Relaxed structures from a DFT study of RhH(PF3)4 adsorbed on Rh(111) precovered with 5.1 P per nm²

They can include metastable forms and reference structures, such as a clean host or a free molecule. Learned potentials proposed many of the starting structures, and made any amorphous part.

A slab (F12HP12Rh101), relaxed in rev-vdW-DF2 with the first 50 atoms held:
126
Lattice="13.4753 0 0 -6.7377 11.67 0 0 0 27.5" pbc="T T F"
Rh 0 1.556 6
Rh 2.695 1.556 6
Rh 5.39 1.556 6
Rh 8.085 1.556 6
Rh 10.78 1.556 6
Rh -1.347 3.89 6
Rh 1.348 3.89 6
Rh 4.043 3.89 6
Rh 6.738 3.89 6
Rh 9.433 3.89 6
Rh -2.695 6.224 6
Rh 0 6.224 6
Rh 2.695 6.224 6
Rh 5.39 6.224 6
Rh 8.085 6.224 6
Rh -4.043 8.558 6
Rh -1.347 8.558 6
Rh 1.348 8.558 6
Rh 4.043 8.558 6
Rh 6.738 8.558 6
Rh -5.39 10.892 6
Rh -2.695 10.892 6
Rh 0 10.892 6
Rh 2.695 10.892 6
Rh 5.39 10.892 6
Rh 1.348 0.778 8.2
Rh 4.043 0.778 8.2
Rh 6.738 0.778 8.2
Rh 9.433 0.778 8.2
Rh 12.128 0.778 8.2
Rh 0 3.112 8.2
Rh 2.695 3.112 8.2
Rh 5.39 3.112 8.2
Rh 8.085 3.112 8.2
Rh 10.78 3.112 8.2
Rh -1.347 5.446 8.2
Rh 1.348 5.446 8.2
Rh 4.043 5.446 8.2
Rh 6.738 5.446 8.2
Rh 9.433 5.446 8.2
Rh -2.695 7.78 8.2
Rh 0 7.78 8.2
Rh 2.695 7.78 8.2
Rh 5.39 7.78 8.2
Rh 8.085 7.78 8.2
Rh -4.043 10.114 8.2
Rh -1.347 10.114 8.2
Rh 1.348 10.114 8.2
Rh 4.043 10.114 8.2
Rh 6.738 10.114 8.2
Rh 4.031 7.022 10.346
Rh 0.002 0.001 10.383
Rh 2.68 -0.001 10.355
Rh 8.09 0.015 10.36
Rh 10.778 0.003 10.356
Rh 1.341 2.333 10.356
Rh 6.737 2.326 10.363
Rh 9.432 2.333 10.374
Rh 12.126 2.334 10.376
Rh 4.04 2.351 10.361
Rh -0.004 4.669 10.38
Rh 2.691 4.662 10.365
Rh 5.393 4.667 10.379
Rh 8.083 4.671 10.391
Rh 10.777 4.667 10.357
Rh -4.043 7.004 10.354
Rh -1.347 6.99 10.359
Rh 1.34 7.003 10.354
Rh 6.748 6.998 10.374
Rh -5.389 9.336 10.357
Rh -2.699 9.344 10.384
Rh -0.012 9.331 10.376
Rh 2.703 9.331 10.368
Rh 5.386 9.342 10.365
Rh -1.344 11.667 10.381
Rh 4.017 3.888 12.527
Rh 4.055 8.538 12.521
Rh -0.035 1.538 12.61
Rh 2.75 1.52 12.6
Rh 8.108 1.536 12.599
Rh 5.344 1.562 12.615
Rh 10.774 1.585 12.611
Rh -1.314 3.869 12.609
Rh 1.346 3.927 12.615
Rh 9.425 3.864 12.61
Rh -0.036 6.214 12.597
Rh 2.751 6.183 12.592
Rh 5.359 6.234 12.616
Rh 8.089 6.217 12.608
Rh -2.704 6.288 12.603
Rh -4.03 8.521 12.611
Rh -1.365 8.551 12.625
Rh 1.366 8.599 12.608
Rh 6.679 8.556 12.619
Rh -5.385 10.922 12.603
Rh -2.697 10.912 12.631
Rh 0.012 10.876 12.628
Rh 2.639 10.86 12.607
Rh 5.411 10.869 12.608
Rh 6.732 3.902 12.739
P 1.367 2.316 14.189
P -2.679 4.688 14.195
P 1.373 6.992 14.17
P 8.073 9.332 14.202
P 4.025 11.652 14.196
P 6.735 2.168 14.254
P 6.722 5.609 14.281
P -1.356 10.107 14.26
F 4.318 3.848 15.903
F 4.964 7.879 16.248
H 2.458 6.016 16.253
F 2.94 9.046 16.612
F -0.241 4.898 17.034
F -0.263 7.25 17.314
P 3.784 7.9 17.298
F 2.919 2.705 17.442
P 3.739 4.056 17.358
Rh 2.752 5.997 17.84
P 0.519 5.998 17.875
F 5.003 3.576 18.179
F 4.489 8.773 18.411
F -0.272 5.836 19.235
P 3.148 6.017 20.055
F 4.635 6.055 20.562
F 2.631 4.819 20.933
F 2.576 7.201 20.916

A slab (F12HP12Rh101), relaxed in rev-vdW-DF2 with the first 50 atoms held:
126
Lattice="13.4753 0 0 -6.7377 11.67 0 0 0 27.5" pbc="T T F"
Rh 0 1.556 6
Rh 2.695 1.556 6
Rh 5.39 1.556 6
Rh 8.085 1.556 6
Rh 10.78 1.556 6
Rh -1.347 3.89 6
Rh 1.348 3.89 6
Rh 4.043 3.89 6
Rh 6.738 3.89 6
Rh 9.433 3.89 6
Rh -2.695 6.224 6
Rh 0 6.224 6
Rh 2.695 6.224 6
Rh 5.39 6.224 6
Rh 8.085 6.224 6
Rh -4.043 8.558 6
Rh -1.347 8.558 6
Rh 1.348 8.558 6
Rh 4.043 8.558 6
Rh 6.738 8.558 6
Rh -5.39 10.892 6
Rh -2.695 10.892 6
Rh 0 10.892 6
Rh 2.695 10.892 6
Rh 5.39 10.892 6
Rh 1.348 0.778 8.2
Rh 4.043 0.778 8.2
Rh 6.738 0.778 8.2
Rh 9.433 0.778 8.2
Rh 12.128 0.778 8.2
Rh 0 3.112 8.2
Rh 2.695 3.112 8.2
Rh 5.39 3.112 8.2
Rh 8.085 3.112 8.2
Rh 10.78 3.112 8.2
Rh -1.347 5.446 8.2
Rh 1.348 5.446 8.2
Rh 4.043 5.446 8.2
Rh 6.738 5.446 8.2
Rh 9.433 5.446 8.2
Rh -2.695 7.78 8.2
Rh 0 7.78 8.2
Rh 2.695 7.78 8.2
Rh 5.39 7.78 8.2
Rh 8.085 7.78 8.2
Rh -4.043 10.114 8.2
Rh -1.347 10.114 8.2
Rh 1.348 10.114 8.2
Rh 4.043 10.114 8.2
Rh 6.738 10.114 8.2
Rh 4.03 7.022 10.346
Rh 0.001 0.001 10.382
Rh 8.09 0.015 10.36
Rh 10.778 0.003 10.356
Rh 1.341 2.333 10.354
Rh 6.738 2.326 10.364
Rh 9.432 2.332 10.374
Rh 12.125 2.335 10.376
Rh 4.041 2.351 10.359
Rh -0.005 4.671 10.381
Rh 2.69 4.663 10.365
Rh 5.393 4.668 10.379
Rh 8.083 4.671 10.391
Rh 10.777 4.667 10.357
Rh -4.043 7.003 10.355
Rh -1.346 6.99 10.36
Rh 1.34 7.004 10.357
Rh 6.748 6.998 10.374
Rh -5.389 9.336 10.357
Rh -2.698 9.343 10.383
Rh -0.011 9.331 10.377
Rh 2.702 9.331 10.369
Rh 5.385 9.342 10.365
Rh -4.058 11.668 10.354
Rh -1.343 11.666 10.381
Rh 4.016 3.888 12.524
Rh 4.054 8.538 12.521
Rh -0.038 1.537 12.605
Rh 2.754 1.518 12.592
Rh 8.106 1.537 12.602
Rh 5.346 1.562 12.615
Rh 10.773 1.587 12.61
Rh -1.313 3.871 12.608
Rh 1.346 3.928 12.609
Rh 9.424 3.864 12.609
Rh -0.029 6.218 12.608
Rh 2.749 6.184 12.597
Rh 5.358 6.235 12.615
Rh 8.089 6.217 12.61
Rh -2.702 6.287 12.603
Rh -4.028 8.521 12.61
Rh -1.363 8.549 12.623
Rh 1.367 8.596 12.616
Rh 6.679 8.556 12.619
Rh -5.385 10.921 12.602
Rh -2.697 10.91 12.629
Rh 0.013 10.875 12.628
Rh 2.639 10.861 12.607
Rh 5.41 10.869 12.608
Rh 6.731 3.904 12.742
P 1.372 2.311 14.174
P -2.681 4.687 14.193
P 1.388 6.995 14.191
P 8.074 9.329 14.199
P 4.027 11.655 14.196
P 6.732 2.172 14.257
P 6.717 5.613 14.283
P -1.357 10.105 14.258
F 3.938 3.966 15.806
F 4.098 0.908 16.456
F 0.035 4.785 16.531
F -4.799 11.579 16.729
F -0.866 2.583 16.796
F 3.049 5.752 17.113
P 3.478 4.25 17.284
P 2.902 0.904 17.488
P 0.112 3.573 17.543
F 4.898 4.483 17.918
Rh 2.075 2.814 18.296
F -3.245 11.527 18.511
F -0.928 4.105 18.604
H 1.09 1.773 19.029
P 2.553 3.319 20.416
F 3.564 4.481 20.768
F 3.16 2.2 21.347
F 1.37 3.75 21.366

A slab (F12HP12Rh101), relaxed in rev-vdW-DF2 with the first 50 atoms held:
126
Lattice="13.4753 0 0 -6.7377 11.67 0 0 0 27.5" pbc="T T F"
Rh 0 1.556 6
Rh 2.695 1.556 6
Rh 5.39 1.556 6
Rh 8.085 1.556 6
Rh 10.78 1.556 6
Rh -1.347 3.89 6
Rh 1.348 3.89 6
Rh 4.043 3.89 6
Rh 6.738 3.89 6
Rh 9.433 3.89 6
Rh -2.695 6.224 6
Rh 0 6.224 6
Rh 2.695 6.224 6
Rh 5.39 6.224 6
Rh 8.085 6.224 6
Rh -4.043 8.558 6
Rh -1.347 8.558 6
Rh 1.348 8.558 6
Rh 4.043 8.558 6
Rh 6.738 8.558 6
Rh -5.39 10.892 6
Rh -2.695 10.892 6
Rh 0 10.892 6
Rh 2.695 10.892 6
Rh 5.39 10.892 6
Rh 1.348 0.778 8.2
Rh 4.043 0.778 8.2
Rh 6.738 0.778 8.2
Rh 9.433 0.778 8.2
Rh 12.128 0.778 8.2
Rh 0 3.112 8.2
Rh 2.695 3.112 8.2
Rh 5.39 3.112 8.2
Rh 8.085 3.112 8.2
Rh 10.78 3.112 8.2
Rh -1.347 5.446 8.2
Rh 1.348 5.446 8.2
Rh 4.043 5.446 8.2
Rh 6.738 5.446 8.2
Rh 9.433 5.446 8.2
Rh -2.695 7.78 8.2
Rh 0 7.78 8.2
Rh 2.695 7.78 8.2
Rh 5.39 7.78 8.2
Rh 8.085 7.78 8.2
Rh -4.043 10.114 8.2
Rh -1.347 10.114 8.2
Rh 1.348 10.114 8.2
Rh 4.043 10.114 8.2
Rh 6.738 10.114 8.2
Rh 4.03 7.022 10.345
Rh 0.001 0.001 10.383
Rh 2.679 0 10.355
Rh 8.089 0.015 10.36
Rh 10.778 0.004 10.356
Rh 1.341 2.333 10.356
Rh 6.737 2.326 10.363
Rh 9.432 2.332 10.374
Rh 12.125 2.334 10.377
Rh 4.04 2.351 10.361
Rh -0.005 4.669 10.38
Rh 2.691 4.662 10.365
Rh 5.393 4.667 10.38
Rh 8.083 4.671 10.391
Rh 10.777 4.667 10.357
Rh -4.044 7.004 10.354
Rh -1.347 6.99 10.359
Rh 1.34 7.003 10.354
Rh 6.748 6.999 10.373
Rh -5.389 9.336 10.357
Rh -2.699 9.344 10.384
Rh -0.012 9.331 10.376
Rh 2.703 9.331 10.368
Rh 5.386 9.342 10.365
Rh -1.344 11.667 10.381
Rh 4.016 3.888 12.527
Rh 4.055 8.538 12.521
Rh -0.036 1.539 12.611
Rh 2.75 1.521 12.6
Rh 8.107 1.536 12.6
Rh 5.344 1.562 12.615
Rh 10.773 1.585 12.611
Rh -1.314 3.869 12.609
Rh 1.346 3.927 12.615
Rh 9.424 3.864 12.61
Rh -0.037 6.214 12.596
Rh 2.75 6.183 12.591
Rh 5.358 6.234 12.615
Rh 8.089 6.217 12.608
Rh -2.704 6.288 12.603
Rh -4.03 8.522 12.611
Rh -1.366 8.551 12.625
Rh 1.366 8.6 12.607
Rh 6.679 8.556 12.619
Rh -5.385 10.922 12.603
Rh -2.698 10.912 12.631
Rh 0.012 10.876 12.628
Rh 2.639 10.86 12.606
Rh 5.41 10.869 12.608
Rh 6.732 3.903 12.741
P 1.367 2.317 14.19
P -2.68 4.688 14.194
P 1.371 6.994 14.168
P 8.072 9.332 14.202
P 4.025 11.651 14.196
P 6.735 2.168 14.255
P 6.72 5.612 14.282
P -1.356 10.108 14.26
F 4.331 3.859 15.914
H 2.394 5.957 16.243
F 4.781 7.892 16.227
F 2.766 9.035 16.704
F -0.265 4.711 16.961
F -0.4 7.06 17.235
P 3.641 7.873 17.321
F 2.967 2.656 17.439
P 3.728 4.04 17.364
P 0.424 5.845 17.819
Rh 2.655 5.938 17.835
F 5.004 3.614 18.197
F 4.381 8.718 18.434
F -0.392 5.647 19.159
P 2.992 5.961 20.06
F 4.46 6.082 20.608
F 2.523 4.726 20.914
F 2.328 7.1 20.916

A slab (F12HP12Rh101), relaxed in rev-vdW-DF2 with the first 50 atoms held:
126
Lattice="13.4753 0 0 -6.7377 11.67 0 0 0 27.5" pbc="T T F"
Rh 0 1.556 6
Rh 2.695 1.556 6
Rh 5.39 1.556 6
Rh 8.085 1.556 6
Rh 10.78 1.556 6
Rh -1.347 3.89 6
Rh 1.348 3.89 6
Rh 4.043 3.89 6
Rh 6.738 3.89 6
Rh 9.433 3.89 6
Rh -2.695 6.224 6
Rh 0 6.224 6
Rh 2.695 6.224 6
Rh 5.39 6.224 6
Rh 8.085 6.224 6
Rh -4.043 8.558 6
Rh -1.347 8.558 6
Rh 1.348 8.558 6
Rh 4.043 8.558 6
Rh 6.738 8.558 6
Rh -5.39 10.892 6
Rh -2.695 10.892 6
Rh 0 10.892 6
Rh 2.695 10.892 6
Rh 5.39 10.892 6
Rh 1.348 0.778 8.2
Rh 4.043 0.778 8.2
Rh 6.738 0.778 8.2
Rh 9.433 0.778 8.2
Rh 12.128 0.778 8.2
Rh 0 3.112 8.2
Rh 2.695 3.112 8.2
Rh 5.39 3.112 8.2
Rh 8.085 3.112 8.2
Rh 10.78 3.112 8.2
Rh -1.347 5.446 8.2
Rh 1.348 5.446 8.2
Rh 4.043 5.446 8.2
Rh 6.738 5.446 8.2
Rh 9.433 5.446 8.2
Rh -2.695 7.78 8.2
Rh 0 7.78 8.2
Rh 2.695 7.78 8.2
Rh 5.39 7.78 8.2
Rh 8.085 7.78 8.2
Rh -4.043 10.114 8.2
Rh -1.347 10.114 8.2
Rh 1.348 10.114 8.2
Rh 4.043 10.114 8.2
Rh 6.738 10.114 8.2
Rh 4.03 7.021 10.345
Rh 0.002 0.002 10.382
Rh 2.68 -0.001 10.354
Rh 8.089 0.016 10.359
Rh 10.778 0.004 10.354
Rh 1.341 2.333 10.356
Rh 6.737 2.326 10.364
Rh 9.431 2.332 10.374
Rh 12.126 2.334 10.376
Rh 4.04 2.351 10.361
Rh -0.004 4.671 10.382
Rh 2.69 4.663 10.365
Rh 5.392 4.667 10.379
Rh 8.083 4.671 10.392
Rh 10.777 4.667 10.357
Rh -4.043 7.003 10.355
Rh -1.346 6.99 10.361
Rh 1.34 7.003 10.357
Rh 6.748 6.998 10.374
Rh -5.389 9.336 10.356
Rh -2.698 9.344 10.383
Rh -0.011 9.331 10.377
Rh 2.701 9.331 10.368
Rh 5.386 9.342 10.364
Rh -1.344 11.666 10.38
Rh 4.016 3.889 12.527
Rh 4.055 8.538 12.517
Rh -0.034 1.538 12.611
Rh 2.75 1.52 12.599
Rh 8.105 1.537 12.603
Rh 5.344 1.561 12.614
Rh 10.773 1.589 12.605
Rh -1.313 3.87 12.608
Rh 1.347 3.926 12.614
Rh 9.424 3.865 12.61
Rh -0.029 6.216 12.608
Rh 2.749 6.183 12.597
Rh 5.358 6.235 12.613
Rh 8.089 6.217 12.611
Rh -2.701 6.286 12.604
Rh -4.026 8.52 12.607
Rh -1.363 8.55 12.625
Rh 1.367 8.592 12.619
Rh 6.681 8.557 12.619
Rh -5.384 10.922 12.601
Rh -2.697 10.911 12.629
Rh 0.012 10.874 12.627
Rh 2.634 10.857 12.6
Rh 5.413 10.868 12.603
Rh 6.73 3.905 12.74
P 1.372 2.316 14.189
P -2.679 4.684 14.195
P 1.386 6.985 14.193
P 8.082 9.329 14.197
P 4.021 11.653 14.181
P 6.728 2.175 14.255
P 6.714 5.614 14.283
P -1.357 10.109 14.259
F 4.298 8.524 15.765
F 1.506 9.836 16.428
F -6.636 11.541 16.538
F 8.39 0.531 16.771
F 12.082 1.713 16.858
F 6.258 8.4 17.119
P 4.733 8.754 17.259
P 2.069 10.859 17.492
P 12.484 0.361 17.57
F 4.229 7.389 17.854
Rh 4.14 10.658 18.3
F 0.864 10.806 18.511
F -0.018 0.991 18.641
H 10.434 0.337 19.057
P 4.352 9.957 20.407
F 4.885 8.505 20.732
F 3.078 9.943 21.337
F 5.298 10.769 21.374
